Relaxed crystal structures

BaZrO3 (R-3), relaxed in r2SCAN:
{"group": "R-3", "cell": {"a": 5.767, "c": 17.07}, "sites": [["Ba", "6c", 0, 0, 0.3705], ["Zr", "6c", 0, 0, 0.1571], ["O", "18f", 0.3219, 0.0776, 0.2376]]}
